Relaxed crystal structures

LuScTa2O8 (P2), relaxed in r2SCAN:
{"group": "P2", "cell": {"a": 4.906, "b": 5.704, "c": 5.164, "beta": 92.43}, "sites": [["Sc", "1a", 0, 0.18, 0], ["Lu", "1b", 0, 0.8042, 0.5], ["Ta", "1c", 0.5, 0.6729, 0], ["Ta", "1d", 0.5, 0.3145, 0.5], ["O", "2e", 0.2377, 0.1126, 0.3418], ["O", "2e", 0.7601, 0.8849, 0.1432], ["O", "2e", 0.2756, 0.3914, 0.8045], ["O", "2e", 0.7067, 0.5932, 0.6948]]}
